Relaxed structures from a DFT study of Zn at the (10-13)[1-210] symmetric tilt grain boundary in hcp Ru

They can include metastable forms and reference structures, such as a clean host or a free molecule. Learned potentials proposed many of the starting structures, and made any amorphous part.

A slab (Ru132Zn), relaxed in r2SCAN with the first 18 atoms held:
133
Lattice="8.1123 0 0 4.0562 8.2173 0 0 0 38.53" pbc="T T F"
Ru 3.381 5.483 18.54
Ru 6.085 5.483 18.54
Ru 8.789 5.483 18.54
Ru 2.029 1.065 18.611
Ru 4.733 1.065 18.611
Ru 7.437 1.065 18.611
Ru 2.029 3.547 19.868
Ru 4.733 3.547 19.868
Ru 7.437 3.547 19.868
Ru 4.733 7.319 19.875
Ru 7.437 7.319 19.875
Ru 10.141 7.319 19.875
Ru 2.029 1.07 21.126
Ru 4.733 1.07 21.126
Ru 7.437 1.07 21.126
Ru 3.381 5.483 21.204
Ru 6.085 5.483 21.204
Ru 8.789 5.483 21.204
Zn 8.776 6.58 5.47
Ru 2.017 0.91 6.484
Ru 4.724 0.892 6.467
Ru 7.43 0.909 6.484
Ru 4.722 4.673 6.696
Ru 7.424 4.661 6.673
Ru 10.133 4.662 6.672
Ru 4.721 7.181 7.543
Ru 7.394 7.181 7.561
Ru 10.163 7.181 7.562
Ru 3.377 2.725 7.718
Ru 6.07 2.724 7.72
Ru 8.779 2.716 7.703
Ru 3.369 5.128 8.788
Ru 6.077 5.128 8.788
Ru 8.779 5.123 8.774
Ru 2.014 0.67 8.989
Ru 4.723 0.664 8.974
Ru 7.432 0.671 8.989
Ru 2.021 3.126 9.988
Ru 4.722 3.122 9.994
Ru 7.424 3.127 9.989
Ru 4.723 6.909 10.198
Ru 7.424 6.898 10.196
Ru 10.135 6.898 10.196
Ru 0.668 1.124 11.209
Ru 3.374 1.122 11.204
Ru 6.074 1.122 11.204
Ru 3.371 4.883 11.403
Ru 6.076 4.883 11.403
Ru 8.78 4.88 11.395
Ru 6.077 7.321 12.408
Ru 8.781 7.322 12.409
Ru 11.485 7.321 12.408
Ru 2.021 2.894 12.629
Ru 4.725 2.893 12.631
Ru 7.428 2.894 12.629
Ru 4.726 5.341 13.648
Ru 7.431 5.341 13.647
Ru 10.134 5.341 13.647
Ru 0.67 0.896 13.837
Ru 3.375 0.896 13.836
Ru 6.078 0.896 13.836
Ru 3.375 3.338 14.868
Ru 6.081 3.338 14.869
Ru 8.784 3.337 14.867
Ru 6.079 7.105 15.047
Ru 8.783 7.106 15.046
Ru 11.487 7.105 15.047
Ru 2.024 1.338 16.025
Ru 4.729 1.339 16.025
Ru 7.433 1.338 16.025
Ru 4.729 5.097 16.295
Ru 7.434 5.097 16.296
Ru 10.137 5.097 16.296
Ru 4.731 7.537 17.251
Ru 7.435 7.537 17.25
Ru 10.139 7.537 17.25
Ru 3.377 3.082 17.548
Ru 6.082 3.082 17.548
Ru 8.785 3.082 17.549
Ru 3.379 3.079 22.199
Ru 6.083 3.08 22.198
Ru 8.787 3.079 22.199
Ru 4.733 7.539 22.492
Ru 7.437 7.539 22.492
Ru 10.141 7.539 22.492
Ru 4.732 5.106 23.445
Ru 7.436 5.106 23.445
Ru 10.141 5.105 23.445
Ru 2.028 1.348 23.71
Ru 4.732 1.348 23.71
Ru 7.436 1.348 23.71
Ru 6.085 7.112 24.687
Ru 8.789 7.112 24.687
Ru 11.493 7.112 24.687
Ru 3.381 3.347 24.869
Ru 6.085 3.347 24.869
Ru 8.789 3.347 24.869
Ru 0.675 0.891 25.908
Ru 3.38 0.891 25.908
Ru 6.084 0.891 25.908
Ru 4.732 5.327 26.106
Ru 7.437 5.327 26.106
Ru 10.141 5.327 26.106
Ru 2.028 2.885 27.114
Ru 4.732 2.885 27.114
Ru 7.436 2.885 27.114
Ru 6.085 7.335 27.325
Ru 8.789 7.335 27.325
Ru 11.493 7.335 27.325
Ru 3.38 4.901 28.336
Ru 6.084 4.901 28.336
Ru 8.788 4.901 28.336
Ru 0.675 1.123 28.538
Ru 3.38 1.123 28.538
Ru 6.084 1.123 28.538
Ru 4.732 6.875 29.541
Ru 7.436 6.875 29.541
Ru 10.141 6.875 29.541
Ru 2.028 3.131 29.727
Ru 4.732 3.131 29.727
Ru 7.436 3.131 29.727
Ru 2.029 0.73 30.811
Ru 4.733 0.73 30.811
Ru 7.437 0.73 30.811
Ru 3.38 5.18 30.996
Ru 6.084 5.18 30.996
Ru 8.788 5.18 30.996
Ru 3.38 2.689 31.822
Ru 6.084 2.689 31.822
Ru 8.788 2.689 31.822
Ru 4.733 7.12 32.034
Ru 7.437 7.12 32.034
Ru 10.141 7.12 32.034

A slab (Ru131Zn), relaxed in r2SCAN with the first 18 atoms held:
132
Lattice="8.1123 0 0 4.0562 8.2173 0 0 0 38.53" pbc="T T F"
Ru 3.381 5.483 18.54
Ru 6.085 5.483 18.54
Ru 8.789 5.483 18.54
Ru 2.029 1.065 18.611
Ru 4.733 1.065 18.611
Ru 7.437 1.065 18.611
Ru 2.029 3.547 19.868
Ru 4.733 3.547 19.868
Ru 7.437 3.547 19.868
Ru 4.733 7.319 19.875
Ru 7.437 7.319 19.875
Ru 10.141 7.319 19.875
Ru 2.029 1.07 21.126
Ru 4.733 1.07 21.126
Ru 7.437 1.07 21.126
Ru 3.381 5.483 21.204
Ru 6.085 5.483 21.204
Ru 8.789 5.483 21.204
Ru 2.033 0.894 6.495
Ru 4.737 0.894 6.495
Ru 7.441 0.894 6.495
Ru 4.734 4.676 6.704
Ru 7.438 4.676 6.704
Ru 10.143 4.676 6.704
Ru 4.735 7.17 7.529
Ru 7.439 7.17 7.529
Ru 10.143 7.17 7.529
Ru 3.384 2.72 7.717
Ru 6.088 2.72 7.717
Ru 8.792 2.72 7.717
Ru 3.383 5.122 8.796
Ru 6.087 5.122 8.796
Ru 8.791 5.122 8.796
Ru 2.031 0.65 8.987
Ru 4.735 0.65 8.987
Ru 7.439 0.65 8.987
Ru 2.03 3.118 9.995
Ru 4.734 3.118 9.995
Ru 7.438 3.118 9.995
Ru 4.735 6.896 10.192
Ru 7.439 6.896 10.192
Ru 10.143 6.896 10.191
Ru 0.679 1.117 11.207
Ru 3.383 1.117 11.207
Ru 6.087 1.117 11.207
Ru 3.382 4.873 11.408
Ru 6.086 4.873 11.408
Ru 8.79 4.873 11.408
Ru 6.086 7.313 12.407
Ru 8.791 7.313 12.407
Ru 11.495 7.313 12.407
Ru 2.029 2.889 12.633
Ru 4.733 2.889 12.633
Ru 7.437 2.889 12.633
Ru 4.734 5.336 13.649
Ru 7.438 5.336 13.65
Ru 10.142 5.336 13.65
Ru 0.678 0.889 13.835
Ru 3.382 0.889 13.835
Ru 6.086 0.889 13.835
Ru 3.382 3.334 14.869
Ru 6.086 3.334 14.869
Ru 8.79 3.334 14.869
Ru 6.085 7.102 15.047
Ru 8.789 7.102 15.047
Ru 11.493 7.102 15.047
Ru 2.03 1.336 16.025
Ru 4.734 1.336 16.024
Ru 7.438 1.336 16.025
Ru 4.733 5.094 16.297
Ru 7.437 5.094 16.297
Ru 10.141 5.094 16.297
Ru 4.733 7.535 17.25
Ru 7.438 7.535 17.251
Ru 10.141 7.535 17.251
Ru 3.38 3.081 17.549
Ru 6.084 3.081 17.55
Ru 8.788 3.081 17.549
Ru 3.378 3.081 22.199
Ru 6.084 3.081 22.199
Ru 8.788 3.08 22.201
Ru 4.733 7.538 22.492
Ru 7.438 7.54 22.49
Ru 10.141 7.54 22.491
Ru 4.733 5.103 23.443
Ru 7.438 5.105 23.44
Ru 10.139 5.105 23.441
Ru 2.03 1.344 23.712
Ru 4.733 1.348 23.708
Ru 7.436 1.344 23.711
Ru 6.085 7.109 24.686
Ru 8.789 7.103 24.7
Ru 11.493 7.11 24.686
Ru 3.382 3.344 24.867
Ru 6.085 3.344 24.867
Ru 8.79 3.338 24.88
Ru 0.676 0.886 25.91
Ru 3.38 0.888 25.906
Ru 6.085 0.887 25.906
Ru 4.733 5.324 26.099
Ru 7.44 5.328 26.105
Ru 10.14 5.328 26.105
Ru 2.026 2.884 27.106
Ru 4.734 2.877 27.116
Ru 7.441 2.884 27.106
Ru 6.087 7.324 27.329
Ru 8.79 7.33 27.33
Ru 11.493 7.323 27.33
Ru 3.378 4.895 28.325
Ru 6.089 4.896 28.325
Ru 8.789 4.886 28.348
Ru 0.677 1.119 28.548
Ru 3.377 1.119 28.538
Ru 6.09 1.119 28.538
Ru 4.734 6.856 29.54
Ru 7.424 6.89 29.562
Ru 10.157 6.89 29.561
Ru 2.014 3.138 29.713
Ru 4.734 3.131 29.706
Ru 7.454 3.137 29.713
Ru 2.034 0.695 30.791
Ru 4.735 0.721 30.81
Ru 7.433 0.693 30.789
Ru 8.79 5.191 30.948
Ru 3.381 5.157 30.986
Ru 6.085 5.157 30.987
Ru 3.41 2.681 31.821
Ru 6.058 2.682 31.821
Zn 8.788 2.658 31.966
Ru 4.736 7.102 32.022
Ru 7.434 7.1 32.056
Ru 10.149 7.099 32.056

A slab (Ru131Zn), relaxed in r2SCAN with the first 18 atoms held:
132
Lattice="8.1123 0 0 4.0562 8.2173 0 0 0 38.53" pbc="T T F"
Ru 3.381 5.483 18.54
Ru 6.085 5.483 18.54
Ru 8.789 5.483 18.54
Ru 2.029 1.065 18.611
Ru 4.733 1.065 18.611
Ru 7.437 1.065 18.611
Ru 2.029 3.547 19.868
Ru 4.733 3.547 19.868
Ru 7.437 3.547 19.868
Ru 4.733 7.319 19.875
Ru 7.437 7.319 19.875
Ru 10.141 7.319 19.875
Ru 2.029 1.07 21.126
Ru 4.733 1.07 21.126
Ru 7.437 1.07 21.126
Ru 3.381 5.483 21.204
Ru 6.085 5.483 21.204
Ru 8.789 5.483 21.204
Ru 2.029 0.895 6.494
Ru 4.733 0.895 6.494
Ru 7.437 0.895 6.494
Ru 4.731 4.678 6.703
Ru 7.435 4.678 6.703
Ru 10.139 4.678 6.703
Ru 4.731 7.171 7.529
Ru 7.436 7.171 7.529
Ru 10.14 7.171 7.528
Ru 3.381 2.721 7.716
Ru 6.085 2.721 7.716
Ru 8.789 2.721 7.716
Ru 3.379 5.123 8.795
Ru 6.084 5.123 8.795
Ru 8.788 5.123 8.795
Ru 2.027 0.652 8.986
Ru 4.731 0.652 8.986
Ru 7.436 0.652 8.986
Ru 2.027 3.119 9.995
Ru 4.731 3.119 9.995
Ru 7.435 3.119 9.995
Ru 4.731 6.898 10.191
Ru 7.436 6.898 10.191
Ru 10.14 6.898 10.191
Ru 0.676 1.118 11.207
Ru 3.38 1.118 11.207
Ru 6.084 1.118 11.207
Ru 3.379 4.874 11.407
Ru 6.083 4.874 11.407
Ru 8.787 4.874 11.407
Ru 6.084 7.314 12.406
Ru 8.788 7.314 12.406
Ru 11.492 7.314 12.407
Ru 2.027 2.89 12.632
Ru 4.731 2.89 12.632
Ru 7.435 2.89 12.632
Ru 4.732 5.337 13.649
Ru 7.436 5.337 13.649
Ru 10.14 5.337 13.649
Ru 0.676 0.89 13.835
Ru 3.38 0.89 13.835
Ru 6.084 0.89 13.835
Ru 3.38 3.334 14.869
Ru 6.084 3.334 14.869
Ru 8.788 3.334 14.869
Ru 6.083 7.103 15.047
Ru 8.787 7.103 15.047
Ru 11.491 7.103 15.047
Ru 2.028 1.336 16.025
Ru 4.732 1.336 16.025
Ru 7.436 1.337 16.025
Ru 4.732 5.094 16.297
Ru 7.436 5.095 16.297
Ru 10.14 5.094 16.297
Ru 4.732 7.535 17.25
Ru 7.437 7.536 17.25
Ru 10.141 7.535 17.25
Ru 3.379 3.081 17.549
Ru 6.083 3.081 17.549
Ru 8.788 3.081 17.549
Ru 3.38 3.081 22.193
Ru 6.084 3.079 22.199
Ru 8.787 3.079 22.199
Ru 4.733 7.54 22.492
Ru 7.437 7.539 22.491
Ru 10.142 7.54 22.492
Ru 4.732 5.105 23.443
Ru 7.437 5.105 23.445
Ru 10.142 5.105 23.442
Ru 2.029 1.35 23.708
Ru 4.734 1.349 23.708
Ru 7.437 1.345 23.714
Ru 6.086 7.111 24.684
Ru 8.788 7.111 24.684
Ru 11.493 7.111 24.689
Ru 3.381 3.341 24.875
Ru 6.085 3.347 24.865
Ru 8.79 3.346 24.865
Ru 0.677 0.883 25.914
Ru 3.381 0.896 25.907
Ru 6.085 0.883 25.915
Ru 4.736 5.328 26.102
Ru 7.437 5.324 26.105
Ru 10.139 5.327 26.102
Ru 2.029 2.885 27.118
Ru 4.732 2.885 27.118
Ru 7.437 2.881 27.11
Ru 6.084 7.332 27.32
Ru 8.792 7.332 27.32
Ru 11.494 7.327 27.331
Ru 3.381 4.893 28.337
Ru 6.089 4.899 28.338
Ru 8.786 4.9 28.339
Ru 0.675 1.118 28.536
Ru 3.381 1.117 28.545
Ru 6.088 1.118 28.536
Ru 4.745 6.869 29.534
Ru 7.438 6.915 29.526
Ru 10.13 6.869 29.533
Ru 2.013 3.144 29.735
Ru 4.75 3.145 29.735
Ru 7.437 3.12 29.736
Ru 2.047 0.741 30.771
Ru 4.719 0.742 30.772
Ru 7.439 0.727 30.812
Ru 6.08 5.131 30.959
Ru 8.796 5.131 30.961
Ru 3.382 5.17 30.993
Ru 3.381 2.694 31.818
Ru 6.095 2.671 31.843
Ru 8.781 2.672 31.842
Ru 4.688 7.118 32.019
Ru 10.187 7.119 32.018
Zn 7.437 7.108 32.177
